Relaxed structures from a DFT study of an O vacancy near the interface of amorphous Al2O3 on amorphous InGa3Zn2O8

They can include metastable forms and reference structures, such as a clean host or a free molecule. Learned potentials proposed many of the starting structures, and made any amorphous part.

A reaction's end (Al52Ga30HIn10O157Zn20, charge +1), relaxed in r2SCAN:
270
Lattice="11 0 0 0 11 0 0 0 25.3497" pbc="T T T"
Ga 8.368 3.869 0.229
O 7.872 9.357 0.254
O 0.29 9.889 0.299
In 2.517 3.884 0.445
Zn 7.549 0.301 0.689
Zn 3.61 0.654 0.669
O 5.623 7.193 0.792
Ga 5.545 5.213 0.949
Ga 9.597 9.064 0.943
Ga 3.435 7.325 1.01
O 5.801 3.153 1.217
O 8.961 5.422 1.178
O 3.691 5.454 1.172
In 10.989 6.161 1.25
O 1.516 7.703 1.207
O 8.989 2.783 1.616
O 3.007 2.267 1.681
Zn 10.929 2.856 1.688
O 3.309 10.09 1.737
O 0.398 0.978 1.76
Zn 1.464 9.665 1.905
O 6.282 0.295 2.173
O 9.013 10.518 2.174
O 0.807 4.435 2.337
O 9.885 7.764 2.348
Ga 6.052 2.038 2.615
O 6.02 5.453 2.789
Zn 8.326 6.384 2.774
O 3.928 7.807 2.799
Ga 10.352 0.342 3.138
O 7.27 7.959 3.134
Zn 8.652 3.666 3.246
Ga 5.63 7.232 3.278
Ga 2.824 1.954 3.451
Ga 3.87 9.832 3.455
In 7.313 9.974 3.464
O 0.412 9.791 3.625
O 7.311 2.37 3.934
O 4.659 2.462 3.872
Zn 4.773 4.499 3.855
O 0.976 6.676 3.903
Ga 10.739 8.031 3.979
Ga 1.292 4.772 4.092
O 2.871 0.296 4.152
O 10.063 1.738 4.332
O 8.736 5.199 4.305
Zn 2.816 7.102 4.343
O 5.439 9.783 4.424
O 1.783 2.9 4.595
O 3.142 5.167 4.684
O 8.57 10.611 5.038
O 5.204 7.182 5.142
O 2.982 8.873 5.088
Ga 8.352 1.481 5.212
Zn 1.622 10.306 5.168
Ga 5.47 2.401 5.578
O 5.916 4.19 5.577
O 10.102 7.961 5.676
O 0.553 4.637 5.844
Zn 10.758 2.835 5.868
Ga 4.676 8.805 5.941
O 6.707 1.205 6.214
In 7.843 4.912 6.199
Zn 4.814 5.761 6.327
O 8.815 2.828 6.498
In 2.459 3.781 6.549
Zn 10.775 6.254 6.625
In 9.196 9.526 6.74
O 4.056 2.328 6.784
O 0.615 10.226 6.761
O 4.644 10.39 7.029
Ga 6.428 10.788 7.346
O 7.155 9.119 7.364
O 0.988 2.397 7.495
O 9.197 5.694 7.498
O 1.406 6.959 7.474
O 6.335 5.874 7.577
O 3.693 5.01 7.727
O 4.318 8.007 7.79
Ga 0.889 8.639 7.784
Zn 1.448 0.524 7.907
O 8.888 0.223 8.12
Ga 4.434 1.769 8.489
In 8.072 2.185 8.466
O 10.168 8.782 8.502
Ga 3.851 9.709 8.588
Zn 2.951 6.63 8.692
In 6.259 7.634 8.692
O 6.121 0.996 8.78
Ga 5.446 4.717 8.904
O 3.164 0.554 8.986
O 2.092 9.328 8.972
O 7.142 3.923 9.091
Ga 0.409 2.701 9.269
Zn 8.83 5.105 9.286
O 9.683 3.182 9.55
O 4.512 3.182 9.662
O 0.325 0.787 9.753
O 1.645 3.948 9.831
Ga 9.612 10.934 9.843
O 4.907 6.218 9.9
O 7.834 7.192 9.944
Ga 9.545 7.859 9.959
O 5.33 9.588 9.955
O 10.229 6.217 10.304
Zn 1.935 10.704 10.525
O 8.236 1.037 10.588
Zn 6.368 0.402 10.666
O 2.365 6.939 10.704
H 5.11 9.072 10.748
Ga 3.103 3.32 10.825
O 9.701 9.454 11.001
In 0.868 5.422 11.226
O 2.441 1.721 11.495
Ga 4.157 6.494 11.636
In 9.147 2.665 11.686
Zn 7.614 6.346 11.753
Ga 2.118 8.603 11.872
O 3.461 4.698 12.017
O 5.265 1.088 12.077
O 0.024 3.529 12.068
O 8.17 4.537 12.109
O 5.869 7.164 12.227
Zn 3.594 0.395 12.588
Ga 0.995 1.59 12.725
O 10.241 1.058 12.791
Ga 9.768 9.099 12.868
O 3.385 7.683 12.969
O 8.378 7.865 12.952
O 0.529 8.338 12.963
O 0.704 5.658 13.3
Ga 6.167 1.927 13.432
O 1.951 0.059 13.471
Ga 6.634 8.327 13.502
O 8.007 2.165 13.593
O 5.968 3.738 13.63
Zn 4.098 4.208 13.743
O 6.516 10.131 13.747
Al 7.814 4.154 13.806
Al 0.17 4.086 13.869
O 1.372 2.772 14.024
Al 0.702 7.105 14.252
O 9.676 10.047 14.443
Ga 9.427 0.964 14.573
O 9.517 4.067 14.56
O 7.464 5.668 14.752
Al 3.71 7.59 14.788
O 4.179 5.782 14.961
O 5.484 1.42 15.116
O 5.749 7.676 15.063
O 3.39 9.377 15.116
Al 2.018 10.519 15.144
O 2.079 6.891 15.28
O 10.323 7.32 15.3
Al 6.452 10.898 15.311
O 3.297 3.497 15.495
Al 5.85 5.855 15.607
Al 8.759 6.541 15.697
Al 1.499 2.551 15.804
O 0.826 4.337 15.802
Al 2.52 5.199 15.832
O 8.046 0.431 15.892
O 10.539 1.947 15.853
O 2.329 0.999 16.034
Al 9.962 9.028 15.951
O 0.691 9.706 16.029
O 8.277 8.26 16.087
Al 4.786 2.764 16.172
Al 9.819 3.606 16.36
O 5.826 4.189 16.453
O 5.758 9.85 16.515
Al 6.612 8.264 16.735
Al 4.095 9.401 16.759
O 8.123 2.919 16.939
O 9.016 5.229 16.896
O 4.103 7.686 17.022
O 6.714 6.424 17.157
Al 7.349 4.476 17.345
Al 8.025 1.257 17.469
O 2.628 5.342 17.582
O 4.372 2.007 17.669
O 2.942 10.246 17.662
O 1.611 2.621 17.75
Al 1.189 9.667 17.767
Al 2.751 1.074 17.916
Al 2.927 7.01 18.145
O 10.258 9.162 18.095
O 10.384 3.514 18.172
O 1.469 7.999 18.226
O 6.602 0.661 18.327
Al 1.278 4.378 18.358
O 9.429 0.859 18.474
Al 10.991 1.851 18.531
O 6.92 8.585 18.462
O 0.97 0.263 18.573
O 0.2 5.767 18.586
Al 9.537 5.098 18.946
Al 7.324 6.88 18.924
Al 10.829 7.476 18.951
O 7.584 4.827 19.067
O 9.072 6.907 19.072
Al 5.211 1.608 19.215
Al 9.53 10.289 19.34
Al 6.457 10.11 19.383
O 3.471 0.986 19.672
O 4.806 9.391 19.657
O 3.533 6.825 19.773
O 6.047 2.956 20.134
O 1.977 4.271 20.07
O 6.042 6.48 20.09
O 0.553 1.94 20.241
O 8.039 10.109 20.23
Al 1.069 0.187 20.472
Al 6.231 4.741 20.529
O 5.794 0.506 20.624
Al 4.986 7.866 20.638
O 2.191 9.775 20.594
O 9.864 4.732 20.667
O 0.267 7.532 20.674
Al 3.864 10.519 20.672
Al 3.025 5.526 20.83
O 10.523 10.357 20.767
Al 1.395 3.056 21.251
O 4.454 4.641 21.411
Al 6.654 1.857 21.482
Al 0.116 5.861 21.53
Al 1.813 8.175 21.533
O 6.323 8.608 21.635
O 1.87 6.269 21.931
O 3.673 8.193 21.896
Al 7.697 9.581 21.893
O 8.338 2.359 21.976
O 7.273 4.901 22.036
Al 8.966 4.233 22.149
O 1.093 0.434 22.271
O 2.773 2.473 22.265
O 0.481 3.992 22.396
O 4.005 10.942 22.485
Al 10.715 10.192 22.588
Al 4.214 3.422 22.68
O 9.187 9.063 22.72
O 9.855 6.049 22.769
O 7.196 0.102 22.862
O 5.708 2.484 22.853
Al 2.571 0.839 23.044
O 0.907 8.849 23.044
Al 8.531 1.359 23.459
Al 6.659 5.77 23.462
O 5.083 6.392 23.503
Al 4.288 7.913 23.496
Al 5.466 10.794 23.523
Al 9.32 7.484 23.56
O 10.033 0.475 23.885
O 9.326 3.776 23.95
Al 0.093 3.966 24.076
O 7.656 7.114 24.07
O 5.454 9.142 24.174
O 4.108 3.491 24.446
O 2.164 0.548 24.699
O 2.958 8.016 24.653
Al 5.762 2.591 24.773
O 6.699 4.572 24.842
Al 1.132 8.388 24.785
O 5.187 0.858 24.902
O 7.595 1.917 24.872
O 0.98 5.16 25.008
O 10.344 7.697 25.002
O 0.564 2.592 25.09
Al 6.646 8.191 25.093
Al 0.457 0.744 25.232

A reaction's end (Al52Ga30HIn10O157Zn20, charge +1), relaxed in HSE06:
270
Lattice="11 0 0 0 11 0 0 0 25.3497" pbc="T T T"
Ga 8.372 3.935 0.218
O 7.865 9.365 0.23
O 0.276 9.904 0.286
In 2.531 3.899 0.399
Zn 7.505 0.298 0.69
Zn 3.582 0.697 0.669
O 5.627 7.193 0.724
Ga 5.545 5.233 0.938
Ga 9.582 9.089 0.929
Ga 3.439 7.331 0.971
O 3.69 5.467 1.115
O 8.945 5.492 1.146
O 5.788 3.179 1.198
In 10.973 6.194 1.221
O 1.515 7.717 1.172
O 8.982 2.863 1.602
O 0.347 1.007 1.73
O 2.962 2.316 1.682
Zn 10.931 2.895 1.651
O 3.275 10.157 1.77
Zn 1.444 9.68 1.889
O 6.281 0.354 2.206
O 8.985 10.538 2.164
O 0.73 4.5 2.35
O 9.882 7.802 2.333
Ga 6.047 2.1 2.621
O 3.937 7.83 2.732
O 5.998 5.505 2.774
Zn 8.314 6.426 2.767
Ga 10.306 0.396 3.12
O 7.254 8.01 3.104
Zn 8.655 3.698 3.261
Ga 5.62 7.288 3.266
Ga 2.815 2.033 3.465
Ga 3.862 9.924 3.469
In 7.301 10.014 3.478
O 0.378 9.848 3.606
O 7.284 2.449 3.948
O 4.65 2.557 3.864
Zn 4.777 4.593 3.902
O 0.956 6.756 3.908
Ga 10.707 8.092 3.971
Ga 1.252 4.852 4.079
O 2.867 0.384 4.179
O 10.018 1.806 4.308
O 8.694 5.248 4.309
Zn 2.82 7.149 4.261
O 5.43 9.795 4.408
O 1.75 2.98 4.586
O 3.106 5.223 4.668
O 2.978 8.921 4.999
O 8.574 10.665 5.02
O 5.156 7.221 5.112
Zn 1.601 10.303 5.119
Ga 8.319 1.525 5.218
Ga 5.465 2.479 5.566
O 5.902 4.276 5.633
O 10.059 8.054 5.663
Zn 10.703 2.95 5.848
O 0.534 4.739 5.836
Ga 4.628 8.839 5.936
O 6.65 1.218 6.152
In 7.82 4.981 6.211
Zn 4.826 5.892 6.409
O 8.77 2.866 6.507
In 2.452 3.901 6.499
Zn 10.773 6.377 6.634
In 9.11 9.557 6.75
O 4.028 2.427 6.751
O 0.748 10.293 6.806
O 4.549 10.435 6.983
O 7.093 9.189 7.314
Ga 6.32 10.836 7.328
O 0.962 2.523 7.46
O 9.19 5.743 7.478
Zn 1.624 0.729 7.649
O 1.334 7.098 7.575
O 3.653 5.086 7.735
O 6.314 6.027 7.669
O 4.236 8.039 7.744
Ga 0.919 8.795 7.932
O 8.89 0.266 8.104
Ga 4.457 1.901 8.454
In 8.037 2.201 8.488
O 10.142 8.882 8.532
Ga 3.894 9.747 8.625
O 6.114 1.105 8.723
Zn 2.894 6.675 8.737
In 6.164 7.818 8.815
O 3.152 0.698 8.879
Ga 5.429 4.827 8.919
O 7.102 3.973 9.035
Ga 0.35 2.72 9.229
Zn 8.765 5.123 9.235
O 2.14 9.404 9.164
O 9.637 3.211 9.56
O 4.481 3.279 9.654
O 0.254 0.876 9.765
O 5.361 9.631 9.78
Ga 9.597 10.934 9.82
O 1.586 3.922 9.891
O 4.813 6.29 9.952
O 7.777 7.31 9.99
Ga 9.497 7.905 9.956
Zn 1.937 0.033 10.341
O 10.061 6.222 10.374
Zn 6.292 0.199 10.579
O 8.198 0.994 10.582
O 2.097 6.865 10.696
Ga 3.083 3.341 10.832
O 9.779 9.469 11.024
In 0.689 5.351 11.229
O 2.466 1.686 11.501
H 2.534 9.748 11.51
In 9.148 2.577 11.698
Zn 7.821 6.304 11.763
Ga 4.401 6.37 11.76
Ga 2.103 8.242 11.927
O 5.321 1.03 12.088
O 0.006 3.46 12.114
O 8.217 4.448 12.146
O 3.562 4.645 12.053
O 6.047 6.898 12.411
Zn 3.679 0.432 12.719
O 10.279 0.989 12.819
Ga 1.014 1.555 12.755
Ga 9.817 9.107 12.883
O 3.498 7.541 12.955
O 8.473 7.84 12.975
O 0.58 8.302 13.034
O 0.622 5.625 13.307
Ga 6.234 1.856 13.433
O 2.009 0.04 13.477
Ga 6.72 8.234 13.547
O 8.061 2.089 13.619
O 6.03 3.66 13.685
Zn 4.164 4.137 13.781
Al 7.853 4.101 13.839
O 6.559 10.033 13.784
Al 0.177 4.037 13.911
O 1.405 2.742 14.035
Al 0.682 7.034 14.31
O 9.709 10.007 14.479
Ga 9.45 0.919 14.6
O 9.536 4.002 14.612
O 7.513 5.612 14.799
Al 3.757 7.513 14.824
O 4.223 5.714 15
O 5.511 1.348 15.109
O 5.782 7.615 15.102
O 3.411 9.31 15.098
Al 2.043 10.463 15.147
O 2.113 6.806 15.247
Al 6.483 10.828 15.326
O 10.339 7.267 15.382
O 3.339 3.433 15.508
Al 5.894 5.796 15.629
Al 1.524 2.506 15.816
O 0.869 4.294 15.803
Al 2.564 5.132 15.844
Al 8.768 6.496 15.772
O 8.063 0.385 15.915
O 10.568 1.904 15.873
O 2.343 0.949 16.032
Al 9.982 8.987 15.988
O 0.72 9.65 16.031
O 8.291 8.222 16.113
Al 4.829 2.697 16.178
Al 9.826 3.541 16.392
O 5.857 4.13 16.481
O 5.771 9.795 16.533
Al 6.629 8.215 16.759
Al 4.109 9.348 16.751
O 9.038 5.168 16.944
O 8.146 2.865 16.978
O 4.087 7.632 16.999
O 6.749 6.373 17.177
Al 7.37 4.42 17.377
Al 8.036 1.201 17.491
O 2.637 5.297 17.589
O 2.953 10.198 17.641
O 4.399 1.941 17.667
O 1.639 2.577 17.749
Al 1.21 9.627 17.765
Al 2.774 1.025 17.913
Al 2.927 6.965 18.142
O 10.272 9.127 18.084
O 10.423 3.475 18.182
O 1.476 7.96 18.228
O 6.619 0.606 18.347
Al 1.285 4.335 18.358
O 9.46 0.823 18.468
Al 0.021 1.808 18.522
O 6.92 8.526 18.486
O 0.991 0.222 18.568
O 0.215 5.73 18.596
Al 7.338 6.828 18.947
Al 9.555 5.066 18.95
Al 10.842 7.437 18.954
O 7.594 4.788 19.093
O 9.087 6.87 19.068
Al 5.226 1.548 19.221
Al 9.557 10.261 19.334
Al 6.463 10.049 19.417
O 4.792 9.359 19.627
O 3.483 0.937 19.666
O 3.549 6.788 19.761
O 6.052 2.906 20.139
O 1.986 4.245 20.069
O 6.047 6.437 20.102
O 0.579 1.909 20.23
O 8.068 10.099 20.217
Al 1.087 0.161 20.466
Al 6.229 4.696 20.537
O 5.797 0.458 20.633
Al 4.991 7.838 20.614
O 2.191 9.746 20.589
O 9.87 4.708 20.674
O 0.272 7.503 20.672
Al 3.868 10.471 20.673
Al 3.035 5.499 20.825
O 10.542 10.332 20.758
Al 1.401 3.033 21.245
O 4.457 4.601 21.4
Al 6.665 1.81 21.487
Al 0.13 5.832 21.529
Al 1.813 8.154 21.527
O 6.341 8.629 21.552
O 1.886 6.257 21.918
O 3.683 8.195 21.869
Al 7.708 9.587 21.879
O 8.34 2.351 21.975
O 7.272 4.879 22.036
Al 8.957 4.214 22.143
O 1.096 0.416 22.26
O 2.774 2.449 22.255
O 0.503 3.987 22.386
O 3.999 10.929 22.481
Al 10.719 10.187 22.578
Al 4.223 3.38 22.661
O 9.191 9.066 22.707
O 7.199 0.11 22.84
O 5.708 2.442 22.848
O 9.875 6.04 22.768
Al 2.566 0.821 23.036
O 0.905 8.839 23.032
Al 6.658 5.775 23.442
O 5.092 6.412 23.44
Al 8.533 1.368 23.463
Al 9.335 7.484 23.538
Al 4.295 7.927 23.471
Al 5.466 10.816 23.51
O 10.035 0.482 23.866
O 9.325 3.773 23.939
O 7.663 7.123 24.022
Al 0.091 3.975 24.059
O 5.475 9.151 24.122
O 4.114 3.477 24.42
O 2.968 8.042 24.631
O 2.15 0.555 24.689
Al 5.77 2.584 24.769
O 6.7 4.591 24.829
Al 1.129 8.405 24.775
O 5.18 0.854 24.908
O 7.586 1.907 24.867
O 0.973 5.154 25.008
O 10.343 7.716 24.985
O 0.566 2.603 25.064
Al 6.656 8.195 25.05
Al 0.442 0.759 25.216

A reaction's end (Al52Ga30HIn10O157Zn20, charge +1), relaxed in HSE06:
270
Lattice="11 0 0 0 11 0 0 0 25.3497" pbc="T T T"
Ga 8.376 3.938 0.222
O 7.87 9.359 0.229
O 0.285 9.905 0.291
In 2.531 3.893 0.41
Zn 7.52 0.291 0.689
Zn 3.59 0.681 0.676
O 5.61 7.197 0.688
Ga 5.544 5.229 0.936
Ga 9.591 9.08 0.933
Ga 3.461 7.337 0.961
O 3.693 5.467 1.106
O 8.965 5.492 1.139
O 5.8 3.17 1.202
In 10.996 6.19 1.236
O 1.531 7.716 1.166
O 8.988 2.863 1.601
O 0.36 1.002 1.74
O 2.985 2.304 1.681
Zn 10.933 2.886 1.662
O 3.295 10.121 1.749
Zn 1.456 9.675 1.894
O 6.29 0.334 2.199
O 9 10.528 2.163
O 0.761 4.478 2.346
O 9.901 7.794 2.339
Ga 6.061 2.08 2.619
O 3.953 7.816 2.736
O 6.003 5.497 2.764
Zn 8.333 6.415 2.768
Ga 10.325 0.375 3.13
O 7.263 7.996 3.082
Zn 8.661 3.684 3.268
Ga 5.633 7.273 3.284
Ga 2.84 2.006 3.459
Ga 3.877 9.879 3.453
In 7.313 9.997 3.474
O 0.403 9.835 3.612
O 7.31 2.414 3.936
O 4.67 2.524 3.869
Zn 4.803 4.561 3.901
O 0.971 6.721 3.894
Ga 10.739 8.075 3.974
Ga 1.282 4.813 4.082
O 2.894 0.349 4.151
O 10.039 1.783 4.318
O 8.695 5.235 4.312
Zn 2.832 7.12 4.263
O 5.443 9.758 4.402
O 1.781 2.944 4.588
O 3.128 5.196 4.666
O 2.984 8.895 5.002
O 8.594 10.638 5.014
O 5.173 7.191 5.115
Zn 1.635 10.317 5.135
Ga 8.332 1.499 5.214
Ga 5.465 2.436 5.583
O 5.916 4.228 5.625
O 10.094 8.024 5.665
O 0.554 4.688 5.831
Zn 10.716 2.907 5.874
Ga 4.636 8.812 5.932
O 6.665 1.179 6.148
In 7.83 4.953 6.219
Zn 4.845 5.845 6.396
O 8.779 2.835 6.507
In 2.467 3.844 6.511
Zn 10.788 6.323 6.621
In 9.147 9.541 6.745
O 4.038 2.374 6.775
O 0.739 10.263 6.795
O 4.566 10.407 6.986
O 7.135 9.163 7.328
Ga 6.338 10.798 7.329
O 0.977 2.481 7.491
O 9.224 5.685 7.478
O 1.381 7.023 7.528
O 6.349 5.977 7.638
O 3.685 5.035 7.73
O 4.283 8.004 7.726
Zn 1.541 0.646 7.806
Ga 0.93 8.718 7.852
O 8.938 0.253 8.108
Ga 4.439 1.827 8.479
In 8.046 2.175 8.48
O 10.173 8.809 8.488
Ga 3.92 9.713 8.628
O 6.121 1.064 8.722
Zn 2.966 6.674 8.679
In 6.208 7.762 8.803
Ga 5.461 4.775 8.912
O 3.152 0.619 8.96
O 7.135 3.942 9.05
O 2.156 9.307 9.087
Ga 0.379 2.712 9.257
Zn 8.807 5.119 9.255
O 9.657 3.173 9.571
O 4.507 3.224 9.665
O 0.314 0.824 9.771
O 5.397 9.571 9.772
Ga 9.605 10.947 9.835
O 1.628 3.902 9.916
O 4.888 6.247 9.921
O 7.846 7.177 9.949
Ga 9.545 7.854 9.92
O 10.228 6.217 10.309
Zn 1.925 10.786 10.435
Zn 6.282 0.175 10.584
O 8.191 0.99 10.578
O 2.354 6.936 10.74
Ga 3.131 3.303 10.858
O 9.732 9.443 10.978
In 0.859 5.421 11.212
O 2.459 1.698 11.579
In 9.09 2.613 11.678
Ga 4.249 6.455 11.677
Zn 7.685 6.3 11.758
Ga 2.25 8.53 11.825
O 3.492 4.683 12.04
O 5.245 0.938 12.079
O 10.989 3.499 12.1
O 8.165 4.466 12.135
Zn 3.535 0.115 12.398
O 5.94 6.974 12.358
Ga 0.912 1.795 12.626
O 10.263 1.034 12.773
Ga 9.763 9.077 12.824
O 3.468 7.654 12.981
O 8.408 7.836 12.952
O 0.615 8.426 12.969
O 0.651 5.676 13.264
H 1.297 10.238 13.286
Ga 6.147 1.803 13.414
Ga 6.65 8.264 13.518
O 8.004 2.089 13.602
O 5.975 3.624 13.644
O 1.827 10.964 13.653
Al 7.79 4.085 13.825
Zn 4.144 4.187 13.761
O 6.558 10.06 13.804
Al 0.16 4.116 13.92
O 1.38 2.795 14.025
Al 0.739 7.118 14.215
O 9.691 10.032 14.394
Ga 9.429 0.954 14.566
O 9.503 4.045 14.585
O 7.468 5.616 14.773
Al 3.755 7.567 14.817
O 4.205 5.762 14.986
O 5.51 1.363 15.142
O 5.786 7.646 15.113
O 2.101 6.869 15.247
O 10.333 7.298 15.233
O 3.45 9.343 15.155
Al 2.1 10.472 15.409
Al 6.475 10.847 15.351
O 3.315 3.489 15.504
Al 5.868 5.833 15.639
Al 8.788 6.485 15.683
O 10.546 1.947 15.84
Al 1.498 2.574 15.799
O 0.841 4.355 15.776
Al 2.547 5.186 15.832
O 8.078 0.385 15.918
Al 9.961 8.996 15.855
O 2.36 1.06 16.036
O 8.326 8.21 16.114
O 0.647 9.677 16.088
Al 4.802 2.727 16.169
Al 9.79 3.564 16.38
O 5.837 4.16 16.467
O 5.792 9.8 16.566
Al 6.666 8.228 16.771
Al 4.141 9.34 16.839
O 9.023 5.201 16.91
O 8.12 2.884 16.961
O 4.088 7.629 17.04
O 6.731 6.39 17.186
Al 7.355 4.451 17.359
Al 8.024 1.217 17.493
O 2.855 10.236 17.509
O 2.611 5.319 17.582
O 4.385 1.982 17.673
O 1.604 2.626 17.756
Al 1.119 9.627 17.839
Al 2.747 1.085 17.915
O 10.387 3.504 18.177
Al 2.907 6.972 18.155
O 10.291 9.138 18.227
O 1.472 7.969 18.264
O 6.614 0.615 18.361
Al 1.272 4.369 18.374
O 9.457 0.859 18.469
Al 0.003 1.849 18.54
O 6.937 8.532 18.507
O 0.983 0.264 18.585
O 0.198 5.752 18.614
Al 9.544 5.073 18.97
Al 7.331 6.829 18.958
Al 10.816 7.457 19.003
O 7.585 4.79 19.084
O 9.072 6.864 19.11
Al 5.226 1.548 19.208
Al 9.557 10.316 19.371
O 4.727 9.372 19.532
Al 6.451 10.021 19.481
O 3.464 0.938 19.643
O 3.547 6.786 19.766
O 6.053 2.896 20.147
O 1.983 4.271 20.08
O 6.039 6.44 20.113
O 0.568 1.945 20.246
O 8.072 10.186 20.235
Al 1.081 0.197 20.485
Al 6.224 4.691 20.537
O 5.75 0.449 20.634
Al 4.96 7.85 20.554
O 2.17 9.765 20.582
O 9.876 4.702 20.69
O 0.263 7.504 20.714
Al 3.86 10.479 20.662
Al 3.041 5.509 20.845
O 10.534 10.384 20.797
Al 1.409 3.054 21.257
O 4.459 4.594 21.4
O 6.33 8.74 21.388
Al 6.661 1.791 21.489
Al 1.805 8.174 21.535
Al 0.14 5.829 21.559
O 3.691 8.235 21.843
O 1.903 6.279 21.939
Al 7.716 9.62 21.873
O 8.337 2.354 21.968
O 7.27 4.877 22.035
Al 8.948 4.206 22.142
O 1.099 0.444 22.277
O 2.781 2.458 22.257
O 0.528 4.013 22.403
O 3.988 10.936 22.48
Al 10.719 10.211 22.598
Al 4.231 3.381 22.667
O 9.182 9.072 22.709
O 7.194 0.132 22.828
O 9.875 6.032 22.791
O 5.709 2.432 22.853
Al 2.571 0.836 23.049
O 0.907 8.861 23.041
Al 6.655 5.776 23.437
O 5.097 6.427 23.384
Al 4.29 7.934 23.449
Al 8.543 1.398 23.469
Al 9.338 7.489 23.541
Al 5.462 10.831 23.496
O 10.032 0.49 23.88
O 9.327 3.745 23.935
O 7.657 7.133 24
Al 0.091 3.978 24.07
O 5.503 9.149 24.063
O 4.122 3.478 24.426
O 2.977 8.05 24.619
O 2.157 0.559 24.699
Al 5.769 2.574 24.776
O 6.704 4.603 24.831
Al 1.137 8.411 24.778
O 5.181 0.844 24.908
O 7.584 1.908 24.873
O 0.977 5.155 25.016
O 10.347 7.721 24.987
Al 6.657 8.202 25.037
O 0.572 2.604 25.072
Al 0.45 0.76 25.229
